Relaxed structures from a DFT study of these cases:
- C on Si's site with added H near the interface of SiO2 on the polar faces of 4H-SiC
- C on Si's site near the interface of SiO2 on the polar faces of 4H-SiC

They can include metastable forms and reference structures, such as a clean host or a free molecule. Learned potentials proposed many of the starting structures, and made any amorphous part.

A periodic cell (C91H9O63Si120, charge +1), relaxed in HSE06:
283
Lattice="11.0972 0 0 -0.4268 11.089 0 -0.8096 0.6209 25.9901" pbc="T T T"
C 4.051 4.636 0.506
C 3.158 7.627 0.631
C 7.954 1.05 0.737
C 4.925 1.637 0.652
C 0.959 5.303 0.723
C 6.145 6.866 0.706
C 8.261 9.034 0.705
C 10.841 0.117 0.772
C 1.878 2.386 0.765
C 10.004 3.054 0.798
C 7.022 3.892 0.784
C 9.172 6.07 0.806
C 0.172 8.293 0.809
C 5.295 9.82 0.786
C 2.308 10.564 0.765
Si 3.62 2.902 1.232
Si 2.742 5.852 1.163
Si 5.726 5.132 1.292
Si 7.842 7.324 1.346
Si 4.866 8.088 1.327
Si 1.885 8.822 1.338
Si 7.024 10.331 1.27
Si 1.449 0.667 1.377
Si 6.587 2.178 1.354
Si 0.597 3.582 1.386
Si 8.727 4.322 1.39
Si -0.239 6.586 1.43
Si 9.968 9.504 1.372
Si 4.025 11.048 1.359
Si 9.624 1.369 1.501
C 2.743 5.841 3.121
C 6.584 2.154 3.242
C 3.612 2.901 3.164
C 5.718 5.114 3.196
C 7.865 7.322 3.233
C 4.869 8.074 3.216
C 1.893 8.807 3.237
C 7.022 10.316 3.193
C 4.026 11.041 3.243
C 1.459 0.675 3.26
C 9.593 1.391 3.338
C 0.611 3.611 3.267
C 8.725 4.36 3.265
C -0.235 6.572 3.286
C 9.984 9.524 3.257
Si 5.301 3.39 3.841
Si 2.333 4.126 3.818
Si 4.44 6.342 3.816
Si 1.484 7.059 3.821
Si 6.583 8.575 3.83
Si 3.604 9.312 3.843
Si 6.162 0.433 3.859
Si 3.176 1.185 3.851
Si 0.2 1.9 3.92
Si 8.288 2.636 3.888
Si 10.433 4.843 3.886
Si 7.427 5.597 3.85
Si 9.569 7.806 3.879
Si 0.597 10.039 3.852
Si 8.712 10.756 3.894
C 5.306 3.384 5.744
C 2.337 4.129 5.734
C 7.434 5.599 5.744
C 4.446 6.344 5.725
C 1.476 7.051 5.729
C 6.577 8.57 5.734
C 6.158 0.418 5.755
C 3.175 1.179 5.758
C 0.194 1.899 5.797
C 8.288 2.634 5.77
C 10.433 4.848 5.766
C 9.574 7.811 5.764
C 3.588 9.304 5.753
C 0.593 10.046 5.761
C 8.71 10.76 5.777
Si 1.846 8.782 6.203
Si 1.479 0.683 6.403
Si 9.57 1.4 6.384
Si 6.578 2.142 6.377
Si 3.609 2.899 6.387
Si 0.634 3.632 6.378
Si 8.718 4.363 6.369
Si 5.725 5.112 6.358
Si 2.765 5.839 6.382
Si -0.238 6.571 6.358
Si 7.853 7.329 6.357
Si 4.881 8.058 6.365
Si 9.985 9.536 6.388
Si 7.003 10.281 6.396
Si 4.027 11.043 6.386
H 2.81 9.105 7.65
C 8.733 4.367 8.246
C 5.726 5.119 8.242
C -0.2 6.594 8.233
C 7.864 7.342 8.232
C 1.475 0.684 8.295
C 9.574 1.398 8.255
C 6.581 2.133 8.258
C 3.613 2.89 8.286
C 0.642 3.638 8.255
C 2.76 5.841 8.282
C 4.881 8.068 8.269
C 1.964 8.819 8.314
C 10.02 9.548 8.27
C 7.012 10.286 8.287
C 4.028 11.027 8.292
Si 6.994 3.866 8.837
Si 9.163 6.124 8.822
Si 7.873 0.927 8.92
Si 4.888 1.666 8.947
Si 1.908 2.421 8.932
Si 10.039 3.114 8.85
Si 4.04 4.606 8.924
Si 1.054 5.348 8.916
Si 6.172 6.835 8.891
Si 0.176 8.306 8.88
Si 8.296 9.053 8.904
Si 5.312 9.791 8.936
Si -0.669 11.283 8.913
Si 3.228 7.513 8.979
Si 2.332 10.605 8.984
C 10.056 3.102 10.707
C 6.987 3.857 10.683
C 9.171 6.132 10.665
C 7.881 0.932 10.825
C 1.911 2.421 10.832
C 4.043 4.616 10.826
C 1.058 5.35 10.818
C 6.172 6.839 10.784
C 3.204 7.568 10.849
C 0.216 8.311 10.76
C 8.303 9.055 10.792
C 5.312 9.791 10.832
C 2.333 10.544 10.835
C -0.664 11.287 10.797
C 4.885 1.66 10.871
Si 8.737 4.364 11.092
Si 1.468 0.696 11.427
Si 5.778 5.1 11.394
Si -0.249 6.569 11.392
Si 7.89 7.308 11.389
Si 1.907 8.809 11.432
Si 10.021 9.556 11.39
Si 7.027 10.29 11.445
Si 9.588 1.438 11.46
Si 6.612 2.175 11.457
Si 3.605 2.909 11.511
Si 0.604 3.63 11.464
Si 2.768 5.84 11.474
Si 4.917 8.068 11.484
Si 4.036 11.013 11.502
C 8.744 4.348 12.813
C 1.478 0.69 13.273
C 5.823 5.09 13.268
C -0.278 6.544 13.285
C 7.907 7.277 13.278
C 1.882 8.804 13.295
C 10.025 9.565 13.254
C 7.026 10.288 13.328
C 9.587 1.462 13.429
C 6.626 2.187 13.383
C 0.567 3.635 13.41
C 2.789 5.864 13.367
C 4.927 8.063 13.412
C 4.026 10.989 13.412
C 3.586 2.93 13.466
Si 10.198 4.803 13.842
Si 7.644 5.445 13.792
Si 9.602 7.823 13.841
Si 8.361 2.892 13.876
Si 4.563 6.304 13.931
Si 1.424 7.079 13.899
Si 0.621 10.056 13.888
Si 8.736 10.782 13.928
Si 6.178 0.44 13.975
Si 3.165 1.157 13.972
Si 0.226 1.884 14.002
Si 5.354 3.424 13.966
Si 6.673 8.534 13.965
Si 3.561 9.222 14.044
Si 2.248 4.203 14.052
C 8.726 4.42 15.13
H 1.255 7.15 15.345
O 9.55 7.951 15.468
O 0.67 10.224 15.527
O 6.069 0.453 15.586
O 2.952 1.034 15.596
O 5.519 3.639 15.591
O 4.803 6.168 15.553
O 7.005 8.567 15.589
O 8.749 10.515 15.553
O 0.43 1.667 15.656
O 1.985 4.491 15.661
O 3.322 8.941 15.652
Si 8.5 9.007 16.128
Si 1.528 0.551 16.226
H 8.71 4.46 16.215
Si 5.186 4.92 16.526
H 10.403 1.786 17.107
Si 2.395 5.141 17.099
O 2.439 6.755 17.081
Si 3.071 8.251 17.118
Si 6.221 0.758 17.154
O 7.454 1.782 17.323
O 3.874 4.575 17.398
O 4.888 1.473 17.746
O 6.268 5.282 17.659
O 8.761 8.948 17.691
O 4.528 8.197 17.795
O 1.22 11.498 17.822
O 6.064 10.412 17.862
O 10.016 1.551 17.958
O 2.07 9.102 18.06
O 1.503 4.595 18.329
Si 8.605 2.165 18.389
O 8.712 3.787 18.506
Si 5.574 9.077 18.641
O 8.945 6.485 18.707
Si 8.388 7.991 18.935
Si 1.471 10.323 18.941
O 6.778 8.078 19.034
Si 4.548 2.225 19.145
O 2.988 2.613 19.273
Si 5.875 5.044 19.256
O 5.476 3.493 19.418
Si 8.693 5.079 19.485
Si 1.882 3.715 19.652
H 4.826 5.944 19.725
O 0.062 10.026 19.657
O 8.165 1.469 19.782
O 4.862 9.562 19.991
O 7.22 5.234 20.135
O 0.529 3.011 20.19
O 2.508 10.66 20.158
O 4.954 1.168 20.287
O 9.042 8.599 20.264
O 9.785 4.856 20.644
Si 4.054 10.77 20.669
Si 10.084 9.696 20.816
O 2.433 4.663 20.875
Si 8.67 1.171 21.279
Si -0.515 3.602 21.29
O 9.24 10.983 21.312
O 9.54 2.465 21.736
O 1.051 6.704 21.762
O -0.245 9.021 22.073
O 7.348 0.943 22.21
Si 1.65 5.251 22.171
O 4.514 10.685 22.221
O 0.411 4.223 22.487
Si 0.189 7.639 22.757
Si 5.62 11.534 23.06
O 9.967 6.795 23.217
O 2.528 5.505 23.509
O 5.22 1.573 23.841
O 1.134 7.923 24.05
O 8.819 4.467 24.125
O 4.113 3.704 24.238
O 9.748 2.038 24.335
O 5.071 5.997 24.323
O 3.925 8.187 24.283
O 6.668 8.252 24.298
O 2.374 10.121 24.347
O 6.157 10.66 24.299
O -0.009 11.255 24.349
O 2.619 1.589 24.381
O 8.704 10.38 24.356
Si 9.583 5.881 24.48
Si 3.673 5.179 24.605
Si 4.074 2.207 24.752
Si 5.309 7.519 24.826
Si 2.429 8.566 24.766
Si 7.304 9.68 24.838
Si 1.491 11.328 24.909
Si 9.622 11.634 24.896
Si 8.787 3.127 25.061
O -0.109 5.664 25.306
O 7.438 2.148 25.355
O 8.55 6.77 25.367
H 0.987 3.017 25.66
H 6.241 4.498 25.68
H -0.655 8.87 25.704
H 4.457 10.453 25.683

A periodic cell (C91H9O63Si120, net moment 1 μB), relaxed in HSE06:
283
Lattice="11.0972 0 0 -0.4268 11.089 0 -0.8096 0.6209 25.9901" pbc="T T T"
C 4.058 4.635 0.51
C 3.166 7.625 0.635
C 7.963 1.047 0.743
C 4.934 1.634 0.656
C 0.968 5.3 0.733
C 6.155 6.863 0.71
C 8.271 9.031 0.71
C 10.849 0.114 0.778
C 1.886 2.382 0.77
C 10.013 3.052 0.803
C 7.031 3.891 0.789
C 9.183 6.068 0.815
C 0.181 8.29 0.813
C 5.304 9.817 0.789
C 2.317 10.561 0.77
Si 3.627 2.899 1.24
Si 2.751 5.852 1.179
Si 5.735 5.13 1.301
Si 4.875 8.085 1.337
Si 7.033 10.327 1.281
Si 1.458 0.663 1.39
Si 6.596 2.176 1.361
Si 0.606 3.579 1.397
Si 8.736 4.32 1.401
Si -0.227 6.585 1.446
Si 7.852 7.322 1.356
Si 1.893 8.819 1.351
Si 9.978 9.499 1.384
Si 4.034 11.044 1.369
Si 9.632 1.365 1.51
C 2.75 5.843 3.13
C 6.593 2.152 3.245
C 3.621 2.901 3.164
C 5.727 5.112 3.201
C 7.874 7.319 3.238
C 4.878 8.071 3.218
C 1.904 8.805 3.237
C 7.033 10.313 3.197
C 4.035 11.036 3.246
C 1.467 0.669 3.267
C 9.601 1.387 3.342
C 0.619 3.609 3.272
C 8.735 4.357 3.271
C -0.223 6.571 3.297
C 9.995 9.52 3.262
Si 5.309 3.388 3.847
Si 2.341 4.126 3.826
Si 4.447 6.341 3.827
Si 6.591 8.571 3.838
Si 6.17 0.429 3.866
Si 3.185 1.182 3.854
Si 0.21 1.895 3.928
Si 8.297 2.633 3.897
Si 10.444 4.844 3.898
Si 7.436 5.595 3.859
Si 1.497 7.071 3.855
Si 9.58 7.804 3.892
Si 3.608 9.305 3.862
Si 0.615 10.025 3.878
Si 8.724 10.75 3.905
C 3.188 1.191 5.748
C 5.313 3.382 5.747
C 2.343 4.127 5.736
C 7.441 5.595 5.749
C 4.454 6.341 5.73
C 1.492 7.069 5.748
C 6.591 8.565 5.737
C 3.619 9.291 5.749
C 6.172 0.418 5.756
C 0.198 1.899 5.799
C 8.295 2.632 5.775
C 10.442 4.849 5.774
C 9.583 7.805 5.773
C 0.603 10.024 5.764
C 8.721 10.754 5.783
Si 1.482 0.668 6.407
Si 9.577 1.395 6.388
Si 6.585 2.138 6.38
Si 3.614 2.899 6.389
Si 0.64 3.63 6.383
Si 8.727 4.361 6.375
Si 5.73 5.111 6.362
Si 2.763 5.844 6.385
Si -0.217 6.578 6.373
Si 7.864 7.327 6.364
Si 4.889 8.062 6.372
Si 1.906 8.796 6.39
Si 10.003 9.529 6.402
Si 7.013 10.277 6.399
Si 4.036 11.027 6.392
H 2.334 10.527 7.046
C 5.726 5.113 8.244
C -0.214 6.583 8.247
C 7.861 7.334 8.239
C 1.465 0.685 8.31
C 9.573 1.393 8.259
C 6.581 2.13 8.261
C 3.613 2.887 8.287
C 0.644 3.633 8.26
C 8.731 4.359 8.252
C 2.76 5.841 8.281
C 4.887 8.065 8.267
C 1.903 8.78 8.295
C 10.011 9.537 8.285
C 7.016 10.28 8.289
C 4.053 11.028 8.304
Si 6.992 3.86 8.836
Si 9.162 6.116 8.825
Si 7.872 0.92 8.918
Si 4.886 1.659 8.947
Si 1.908 2.41 8.931
Si 10.04 3.107 8.85
Si 4.034 4.609 8.919
Si 1.052 5.349 8.912
Si 6.164 6.832 8.89
Si 3.192 7.561 8.922
Si 0.193 8.299 8.907
Si 8.296 9.047 8.905
Si 5.314 9.783 8.928
Si 2.331 10.525 8.922
Si -0.672 11.269 8.914
C 10.053 3.094 10.709
C 6.982 3.849 10.685
C 9.162 6.122 10.672
C 7.877 0.924 10.826
C 1.908 2.413 10.834
C 4.038 4.61 10.824
C 1.051 5.344 10.82
C 6.165 6.831 10.785
C 3.194 7.568 10.825
C 0.192 8.296 10.794
C 8.294 9.046 10.798
C 5.309 9.784 10.829
C 2.327 10.526 10.811
C -0.671 11.275 10.803
C 4.879 1.653 10.872
Si 8.732 4.355 11.091
Si 1.47 0.677 11.409
Si 5.771 5.094 11.389
Si -0.259 6.561 11.398
Si 7.882 7.3 11.388
Si 1.896 8.799 11.421
Si 10.012 9.543 11.398
Si 7.02 10.281 11.441
Si 9.585 1.427 11.456
Si 6.605 2.166 11.453
Si 3.6 2.904 11.504
Si 0.603 3.623 11.459
Si 2.764 5.844 11.455
Si 4.902 8.06 11.467
Si 4.022 10.999 11.483
C 8.739 4.338 12.814
C 1.474 0.679 13.265
C 5.817 5.082 13.267
C -0.286 6.531 13.297
C 7.9 7.268 13.281
C 1.877 8.796 13.294
C 10.015 9.558 13.265
C 7.019 10.28 13.328
C 9.581 1.453 13.43
C 6.62 2.179 13.382
C 0.562 3.627 13.41
C 2.784 5.859 13.358
C 4.919 8.055 13.406
C 4.019 10.98 13.405
C 3.581 2.923 13.463
Si 10.192 4.792 13.843
Si 7.638 5.436 13.79
Si 9.595 7.813 13.844
Si 8.355 2.882 13.873
Si 4.555 6.298 13.921
Si 1.42 7.071 13.894
Si 0.617 10.046 13.883
Si 8.728 10.775 13.929
Si 6.169 0.43 13.966
Si 3.16 1.148 13.962
Si 0.223 1.873 13.993
Si 5.348 3.416 13.96
Si 2.244 4.197 14.042
Si 6.664 8.526 13.959
Si 3.554 9.215 14.034
C 8.719 4.407 15.131
H 1.259 7.141 15.341
O 4.792 6.161 15.548
O 9.539 7.942 15.474
O 0.668 10.214 15.527
O 6.063 0.446 15.582
O 2.949 1.028 15.591
O 5.512 3.63 15.59
O 6.992 8.56 15.588
O 8.735 10.511 15.558
O 0.425 1.657 15.652
O 1.988 4.486 15.657
O 3.323 8.939 15.651
Si 8.488 9.001 16.123
Si 1.526 0.543 16.217
H 8.702 4.448 16.215
Si 5.181 4.914 16.517
Si 6.214 0.753 17.146
H 10.393 1.766 17.084
Si 2.396 5.137 17.092
O 2.439 6.751 17.086
Si 3.071 8.247 17.111
O 7.446 1.777 17.327
O 3.874 4.571 17.4
O 4.882 1.467 17.741
O 6.264 5.278 17.652
O 8.749 8.945 17.69
O 4.526 8.191 17.796
O 1.219 11.492 17.817
O 10.013 1.552 17.945
O 6.058 10.41 17.865
O 2.074 9.096 18.061
O 1.503 4.593 18.325
Si 8.603 2.16 18.385
O 8.708 3.781 18.51
Si 5.569 9.073 18.64
O 8.941 6.481 18.71
Si 8.383 7.988 18.934
Si 1.473 10.319 18.935
O 6.773 8.076 19.041
Si 4.544 2.22 19.139
Si 5.869 5.04 19.246
O 2.984 2.609 19.273
O 5.472 3.488 19.414
Si 8.687 5.074 19.485
Si 1.88 3.715 19.648
H 4.821 5.939 19.718
O 0.065 10.019 19.656
O 8.174 1.463 19.78
O 4.857 9.558 19.991
O 7.212 5.23 20.131
O 0.525 3.013 20.186
O 2.507 10.66 20.156
O 4.953 1.165 20.282
O 9.043 8.596 20.261
O 9.778 4.852 20.648
Si 4.054 10.768 20.668
Si 10.088 9.689 20.815
O 2.433 4.659 20.873
Si 8.674 1.165 21.28
Si -0.516 3.6 21.291
O 9.246 10.977 21.311
O 9.543 2.46 21.736
O 1.055 6.697 21.764
O -0.242 9.011 22.071
O 7.349 0.939 22.205
Si 1.655 5.246 22.174
O 4.516 10.687 22.219
O 0.414 4.218 22.485
Si 0.196 7.634 22.765
Si 5.624 11.531 23.064
O 9.975 6.79 23.224
O 2.535 5.496 23.509
O 5.225 1.572 23.841
O 1.147 7.921 24.048
O 8.833 4.462 24.129
O 4.119 3.701 24.241
O 9.756 2.034 24.339
O 5.074 5.996 24.323
O 3.933 8.187 24.285
O 6.674 8.25 24.3
O 2.378 10.118 24.35
O 6.165 10.655 24.295
O 2.629 1.583 24.382
O 8.71 10.38 24.358
O -0.001 11.253 24.352
Si 9.592 5.878 24.493
Si 3.679 5.176 24.614
Si 4.081 2.205 24.761
Si 5.316 7.517 24.834
Si 2.438 8.564 24.777
Si 7.312 9.678 24.846
Si 1.498 11.325 24.919
Si 9.631 11.632 24.907
Si 8.797 3.123 25.07
O -0.098 5.669 25.312
O 7.447 2.145 25.358
O 8.554 6.764 25.373
H 0.993 3.012 25.666
H 6.253 4.499 25.685
H -0.648 8.864 25.709
H 4.466 10.45 25.687

A periodic cell (C91H9O63Si120, net moment 1 μB), relaxed in HSE06:
283
Lattice="11.0972 0 0 -0.4268 11.089 0 -0.8096 0.6209 25.9901" pbc="T T T"
C 4.055 4.621 0.504
C 3.163 7.612 0.631
C 7.961 1.033 0.737
C 4.931 1.622 0.652
C 0.964 5.287 0.723
C 6.152 6.85 0.704
C 8.27 9.018 0.708
C 10.848 0.1 0.775
C 1.883 2.368 0.766
C 10.011 3.039 0.797
C 7.031 3.875 0.777
C 9.18 6.055 0.809
C 0.178 8.277 0.811
C 5.302 9.805 0.786
C 2.315 10.548 0.767
Si 3.623 2.885 1.236
Si 2.744 5.837 1.168
Si 5.735 5.113 1.288
Si 4.872 8.073 1.333
Si 1.891 8.806 1.348
Si 7.031 10.314 1.277
Si 1.456 0.649 1.388
Si 6.595 2.162 1.355
Si 0.603 3.566 1.391
Si 8.734 4.306 1.395
Si -0.23 6.571 1.44
Si 7.85 7.309 1.352
Si 9.978 9.487 1.384
Si 4.032 11.031 1.366
Si 9.63 1.352 1.505
C 2.739 5.825 3.113
C 6.593 2.136 3.238
C 3.616 2.884 3.16
C 5.728 5.092 3.183
C 7.872 7.306 3.234
C 4.872 8.054 3.215
C 1.901 8.793 3.234
C 7.031 10.299 3.194
C 4.032 11.023 3.244
C 1.465 0.655 3.265
C 9.599 1.375 3.337
C 0.613 3.595 3.265
C 8.732 4.345 3.265
C -0.226 6.559 3.292
C 9.995 9.509 3.264
Si 5.305 3.371 3.837
Si 2.335 4.11 3.817
Si 4.439 6.311 3.797
Si 1.494 7.059 3.849
Si 6.588 8.558 3.831
Si 6.168 0.415 3.863
Si 3.181 1.166 3.857
Si 0.207 1.882 3.924
Si 8.297 2.621 3.891
Si 10.441 4.832 3.893
Si 7.433 5.581 3.851
Si 9.577 7.792 3.89
Si 3.602 9.293 3.861
Si 0.615 10.014 3.884
Si 8.722 10.738 3.902
C 5.308 3.362 5.733
C 2.335 4.106 5.726
C 7.437 5.584 5.743
C 4.438 6.292 5.682
C 1.491 7.062 5.744
C 6.579 8.549 5.731
C 6.168 0.407 5.755
C 3.182 1.16 5.757
C 0.198 1.884 5.796
C 8.298 2.623 5.768
C 10.44 4.84 5.77
C 9.58 7.798 5.771
C 3.608 9.284 5.756
C 0.618 10.019 5.777
C 8.719 10.744 5.781
Si 5.724 5.087 6.348
Si 4.867 7.999 6.298
Si 1.481 0.658 6.407
Si 9.577 1.387 6.389
Si 6.587 2.133 6.372
Si 3.61 2.881 6.385
Si 0.636 3.616 6.379
Si 8.726 4.353 6.372
Si 2.752 5.821 6.37
Si -0.219 6.571 6.369
Si 7.859 7.318 6.36
Si 1.907 8.789 6.388
Si 10.006 9.524 6.402
Si 7.008 10.265 6.392
Si 4.036 11.013 6.383
C 6.591 2.146 8.244
C 8.736 4.363 8.25
C 5.726 5.081 8.233
C -0.212 6.585 8.245
C 7.857 7.334 8.236
C 4.827 7.832 8.156
C 1.479 0.668 8.297
C 9.589 1.405 8.259
C 3.607 2.9 8.282
C 0.643 3.625 8.256
C 2.736 5.819 8.27
C 1.91 8.797 8.279
C 10.01 9.536 8.287
C 7.067 10.304 8.271
C 3.995 11.07 8.266
H 5.09 8.853 8.399
Si 10.046 3.112 8.849
Si 6.999 3.857 8.828
Si 9.164 6.12 8.823
Si 7.886 0.952 8.927
Si 4.893 1.687 8.95
Si 1.911 2.403 8.925
Si 4.026 4.608 8.912
Si 1.043 5.337 8.907
Si 6.176 6.779 8.875
Si 3.151 7.529 8.904
Si 0.198 8.305 8.901
Si 8.295 9.048 8.911
Si 2.333 10.525 8.922
Si -0.664 11.273 8.911
Si 5.461 10.418 9.165
C 10.057 3.107 10.71
C 6.985 3.86 10.681
C 9.164 6.133 10.67
C 7.895 0.943 10.842
C 1.909 2.422 10.832
C 4.038 4.624 10.82
C 1.053 5.353 10.816
C 6.167 6.843 10.77
C 3.195 7.581 10.807
C 0.197 8.306 10.791
C 8.295 9.06 10.806
C 2.336 10.538 10.812
C -0.664 11.286 10.804
C 4.874 1.678 10.884
C 5.32 9.829 10.898
Si 8.734 4.365 11.09
Si 1.475 0.689 11.413
Si 5.771 5.104 11.384
Si -0.256 6.571 11.395
Si 7.883 7.31 11.385
Si 4.904 8.073 11.446
Si 1.901 8.811 11.417
Si 10.018 9.555 11.399
Si 9.6 1.443 11.467
Si 6.609 2.18 11.458
Si 3.596 2.923 11.511
Si 0.606 3.634 11.458
Si 2.766 5.857 11.45
Si 7.049 10.307 11.489
Si 4.01 11.036 11.53
C 8.741 4.349 12.814
C 1.48 0.694 13.271
C 5.819 5.096 13.264
C -0.283 6.544 13.294
C 7.902 7.281 13.28
C 1.883 8.809 13.291
C 10.022 9.571 13.269
C 9.589 1.468 13.443
C 6.623 2.193 13.389
C 0.565 3.64 13.411
C 2.786 5.875 13.354
C 4.923 8.07 13.397
C 7.033 10.298 13.361
C 4.016 11.002 13.435
C 3.58 2.942 13.472
Si 10.195 4.806 13.842
Si 7.64 5.448 13.789
Si 9.599 7.825 13.844
Si 8.36 2.896 13.878
Si 4.557 6.313 13.916
Si 1.423 7.085 13.891
Si 0.624 10.06 13.886
Si 8.743 10.79 13.949
Si 6.174 0.449 13.982
Si 3.158 1.171 13.981
Si 0.228 1.889 14
Si 5.35 3.432 13.963
Si 2.245 4.215 14.043
Si 6.669 8.536 13.965
Si 3.557 9.226 14.037
C 8.722 4.423 15.131
H 1.264 7.156 15.339
O 4.793 6.176 15.545
O 9.543 7.947 15.474
O 0.678 10.227 15.53
O 6.066 0.459 15.596
O 2.945 1.055 15.609
O 5.515 3.647 15.592
O 6.998 8.566 15.595
O 8.753 10.517 15.577
O 0.424 1.67 15.66
O 1.983 4.506 15.656
O 3.327 8.945 15.652
Si 8.494 9.005 16.13
Si 1.524 0.557 16.227
H 8.705 4.466 16.216
Si 5.18 4.93 16.517
H 10.393 1.778 17.093
Si 2.393 5.15 17.093
O 2.437 6.764 17.091
Si 3.073 8.257 17.113
Si 6.218 0.761 17.159
O 7.446 1.788 17.335
O 3.872 4.585 17.398
O 6.261 5.29 17.657
O 8.753 8.943 17.697
O 4.883 1.469 17.754
O 4.529 8.199 17.796
O 1.211 11.5 17.827
O 6.066 10.416 17.872
O 10.014 1.558 17.952
O 2.078 9.109 18.063
O 1.501 4.601 18.325
Si 8.604 2.166 18.393
O 8.707 3.787 18.52
Si 5.57 9.08 18.644
O 8.939 6.484 18.718
Si 8.382 7.991 18.941
Si 1.47 10.326 18.941
O 6.772 8.081 19.047
Si 4.541 2.227 19.148
O 2.98 2.615 19.271
Si 5.865 5.049 19.25
O 5.467 3.497 19.417
Si 8.683 5.079 19.495
Si 1.876 3.721 19.646
H 4.816 5.948 19.723
O 0.064 10.017 19.661
O 8.173 1.463 19.785
O 4.852 9.568 19.99
O 7.207 5.237 20.136
O 0.52 3.02 20.182
O 2.502 10.667 20.163
O 4.945 1.176 20.295
O 9.039 8.598 20.269
O 9.772 4.857 20.658
Si 4.05 10.775 20.674
Si 10.087 9.689 20.821
O 2.432 4.662 20.871
Si 8.674 1.165 21.284
Si -0.519 3.603 21.293
O 9.248 10.979 21.316
O 9.542 2.461 21.737
O 1.05 6.696 21.762
O -0.244 9.009 22.076
O 7.35 0.936 22.209
Si 1.654 5.246 22.173
O 4.517 10.683 22.222
O 0.415 4.216 22.486
Si 0.19 7.628 22.765
Si 5.625 11.526 23.067
O 9.968 6.782 23.219
O 2.535 5.497 23.506
O 5.227 1.567 23.843
O 1.14 7.911 24.05
O 8.828 4.448 24.121
O 4.107 3.69 24.232
O 9.757 2.021 24.335
O 5.074 5.983 24.319
O 3.929 8.172 24.28
O 6.67 8.24 24.295
O 2.377 10.106 24.345
O 6.165 10.645 24.295
O -0.003 11.239 24.349
O 2.627 1.57 24.377
O 8.709 10.367 24.354
Si 9.585 5.865 24.485
Si 3.677 5.165 24.61
Si 4.077 2.195 24.759
Si 5.313 7.505 24.829
Si 2.435 8.553 24.774
Si 7.311 9.666 24.844
Si 1.497 11.312 24.916
Si 9.63 11.618 24.904
Si 8.796 3.11 25.065
O -0.105 5.654 25.304
O 7.448 2.128 25.352
O 8.547 6.75 25.367
H 0.989 2.996 25.662
H 6.257 4.478 25.673
H -0.652 8.854 25.707
H 4.464 10.438 25.684
